Relaxed surfaces of Gd2Pb2O7 (Fd-3m)

Miller indices refer to the conventional cell with roughly a = 10.7 Å. A slab's termination, or an adsorbate's site, needn't be the most stable one. Unless it was free, the lattice is the bulk crystal's, which may come from another functional.

A (111) slab (16 Gd, 56 O and 16 Pb atoms), relaxed in r2SCAN with the first 38 atoms held:
88
Lattice="7.6002 0 0 0 13.164 0 0 0 27.7912" pbc="T T F"
Pb 0 0 11.752
Pb 3.8 0 11.752
Pb 1.9 3.291 11.752
Gd 5.7 3.291 11.752
Pb 0 6.582 11.752
Pb 3.8 6.582 11.752
Gd 1.9 9.873 11.752
Pb 5.7 9.873 11.752
O 0.224 2.065 12.344
O 3.576 2.065 12.344
O 5.7 5.744 12.344
O 4.024 8.647 12.344
O 7.376 8.647 12.344
O 1.9 12.326 12.344
O 1.9 3.55 13.896
O 0.224 6.453 13.896
O 3.576 6.453 13.896
O 5.7 10.132 13.896
O 4.024 13.035 13.896
O 7.376 13.035 13.896
O 5.7 3.291 14.079
O 1.9 9.873 14.079
Gd 0 2.194 14.854
Gd 3.8 2.194 14.854
Pb 1.9 5.485 14.854
Gd 5.7 5.485 14.854
Gd 0 8.776 14.854
Gd 3.8 8.776 14.854
Gd 1.9 12.067 14.854
Pb 5.7 12.067 14.854
O 1.9 1.097 15.63
O 5.7 7.679 15.63
O 5.7 0.838 15.813
O 0.224 4.517 15.813
O 3.576 4.517 15.813
O 1.9 7.42 15.813
O 4.024 11.099 15.813
O 7.376 11.099 15.813
O 3.663 8.769 7.749
O 5.666 5.381 7.803
O 1.872 11.85 7.832
O 1.916 5.488 8.088
O 5.647 12.023 8.094
Pb 1.894 0.912 8.219
Pb 5.568 7.633 8.263
Gd 3.727 10.848 8.646
Gd 7.596 4.636 8.844
Gd 7.599 11.122 8.838
Gd 3.783 4.531 8.854
Gd 2.057 7.602 8.853
Gd 5.635 0.874 8.969
O 5.689 3.121 9.409
O 0.175 0.226 9.539
O 3.546 0.313 9.583
O 1.884 3.02 9.588
O 4.053 6.714 9.619
O 7.405 6.801 9.573
O 5.829 9.484 9.585
O 1.727 9.739 9.572
O 4.026 11.111 11.096
O 5.7 0.802 11.236
O 0.178 4.527 11.185
O 3.617 4.519 11.191
O 1.921 7.377 11.228
O 7.356 11.15 11.19
O 3.875 2.247 17.234
O 7.525 2.247 17.234
O 5.7 5.401 17.254
O 1.9 11.893 17.336
O 3.557 8.89 17.449
O 0.244 8.89 17.45
Gd 1.9 1.127 17.832
Pb 1.9 7.558 17.93
Gd 5.7 7.671 17.854
Pb 5.7 1.246 17.976
Pb 3.901 4.307 17.975
Pb 7.5 4.307 17.974
Pb 3.812 11.038 17.975
Pb 7.588 11.039 17.975
O 1.9 3.574 18.522
O 0.196 6.41 18.537
O 3.603 6.41 18.536
O 5.7 10.133 18.467
O 4.062 13.092 18.547
O 7.338 13.093 18.547
O 5.7 3.289 18.975
O 2.547 10.343 19.911
O 1.252 10.35 19.913

A (111) slab (32 Gd, 112 O and 32 Pb atoms), relaxed in r2SCAN with the first 76 atoms held:
176
Lattice="15.2005 0 0 -7.6002 13.164 0 0 0 27.7912" pbc="T T F"
Pb 0 0 11.752
Pb 3.8 0 11.752
Pb 7.6 0 11.752
Pb 11.4 0 11.752
Pb -1.9 3.291 11.752
Gd 1.9 3.291 11.752
Pb 5.7 3.291 11.752
Gd 9.5 3.291 11.752
Pb -3.8 6.582 11.752
Pb 0 6.582 11.752
Pb 3.8 6.582 11.752
Pb 7.6 6.582 11.752
Pb -5.7 9.873 11.752
Gd -1.9 9.873 11.752
Pb 1.9 9.873 11.752
Gd 5.7 9.873 11.752
O -0.224 2.065 12.344
O 4.024 2.065 12.344
O 7.376 2.065 12.344
O 11.625 2.065 12.344
O 1.9 5.744 12.344
O 9.5 5.744 12.344
O -4.024 8.647 12.344
O 0.224 8.647 12.344
O 3.576 8.647 12.344
O 7.824 8.647 12.344
O -1.9 12.326 12.344
O 5.7 12.326 12.344
O -1.9 3.55 13.896
O 5.7 3.55 13.896
O -3.576 6.453 13.896
O -0.224 6.453 13.896
O 4.024 6.453 13.896
O 7.376 6.453 13.896
O -5.7 10.132 13.896
O 1.9 10.132 13.896
O -7.376 13.035 13.896
O -4.024 13.035 13.896
O 0.224 13.035 13.896
O 3.576 13.035 13.896
O 1.9 3.291 14.079
O 9.5 3.291 14.079
O -1.9 9.873 14.079
O 5.7 9.873 14.079
Gd 0 2.194 14.854
Gd 3.8 2.194 14.854
Gd 7.6 2.194 14.854
Gd 11.4 2.194 14.854
Pb -1.9 5.485 14.854
Gd 1.9 5.485 14.854
Pb 5.7 5.485 14.854
Gd 9.5 5.485 14.854
Gd -3.8 8.776 14.854
Gd 0 8.776 14.854
Gd 3.8 8.776 14.854
Gd 7.6 8.776 14.854
Pb -5.7 12.067 14.854
Gd -1.9 12.067 14.854
Pb 1.9 12.067 14.854
Gd 5.7 12.067 14.854
O 5.7 1.097 15.63
O 13.3 1.097 15.63
O 1.9 7.679 15.63
O 9.5 7.679 15.63
O 1.9 0.838 15.813
O 9.5 0.838 15.813
O -0.224 4.517 15.813
O 4.024 4.517 15.813
O 7.376 4.517 15.813
O 11.625 4.517 15.813
O -1.9 7.42 15.813
O 5.7 7.42 15.813
O -4.024 11.099 15.813
O 0.224 11.099 15.813
O 3.576 11.099 15.813
O 7.824 11.099 15.813
O 3.863 2.158 7.744
O 7.537 2.158 7.744
O -1.9 12.139 7.744
O -0.063 2.154 7.768
O 11.463 2.154 7.768
O 1.903 5.559 7.768
O 9.497 5.559 7.768
O -3.866 8.742 7.768
O 0.066 8.742 7.768
O -1.9 5.485 8.131
O 5.7 5.469 8.116
O -5.687 12.075 8.116
O 1.886 12.075 8.117
Pb 5.7 1.097 8.396
Pb 13.3 1.349 8.47
Pb 1.682 7.553 8.47
Pb 9.718 7.553 8.47
Gd 1.996 1.137 8.665
Gd 9.404 1.137 8.665
Gd 3.814 4.285 8.665
Gd 7.587 4.286 8.665
Gd -0.015 4.397 8.73
Gd 11.415 4.397 8.73
Gd -1.9 7.662 8.73
Gd -3.718 11.033 8.665
Gd -0.083 11.033 8.665
Gd 5.7 7.465 8.93
Gd 3.614 11.077 8.93
Gd 7.785 11.077 8.93
O 5.7 9.873 9.124
O 11.848 0.012 9.549
O 14.754 0.013 9.549
O 1.915 3.282 9.548
O 9.485 3.282 9.548
O 3.566 6.963 9.549
O 7.835 6.963 9.548
O 2.113 9.479 9.549
O 9.287 9.48 9.548
O -1.9 9.89 9.548
O 4.087 0.166 9.645
O 7.313 0.166 9.645
O 5.7 2.96 9.645
O 13.3 3.069 9.657
O 0.193 6.693 9.657
O 11.208 6.693 9.657
O 1.861 0.777 11.112
O 9.54 0.777 11.112
O 4.058 4.582 11.112
O 7.343 4.583 11.112
O -4.097 11.096 11.112
O 0.297 11.096 11.112
O -0.216 4.513 11.198
O 11.616 4.513 11.198
O -1.9 7.43 11.198
O 5.7 7.459 11.211
O 3.61 11.08 11.212
O 7.79 11.08 11.211
O 3.736 2.231 17.236
O 7.665 2.231 17.236
O -1.9 11.993 17.236
O 0.081 2.243 17.258
O 11.32 2.243 17.258
O 1.898 5.39 17.258
O 9.502 5.39 17.258
O -3.717 8.822 17.258
O -0.083 8.821 17.258
O 4.063 8.928 17.558
O 7.337 8.928 17.557
O 5.7 11.763 17.558
Gd 5.701 1.097 17.821
Gd 13.301 1.158 17.848
Gd 1.848 7.648 17.848
Gd 9.553 7.649 17.847
Pb 5.7 7.529 17.94
Pb 3.67 11.045 17.94
Pb 7.73 11.045 17.94
Pb 1.931 1.231 17.979
Pb 9.47 1.231 17.979
Pb 0.082 4.34 17.974
Pb 3.699 4.294 17.979
Pb 7.702 4.294 17.979
Pb 11.318 4.34 17.974
Pb -1.9 7.774 17.974
Pb -3.668 10.929 17.979
Pb -0.132 10.929 17.979
O -1.9 3.549 18.53
O 5.7 3.584 18.534
O 4.001 6.401 18.539
O 7.4 6.401 18.54
O -3.577 6.453 18.53
O -0.223 6.453 18.53
O -5.644 10.137 18.54
O 1.844 10.137 18.539
O -4.054 13.017 18.534
O 0.254 13.017 18.533
O -7.343 13.081 18.539
O 3.543 13.081 18.539
O 1.918 3.28 18.977
O 9.483 3.28 18.977
O -1.9 9.894 18.977
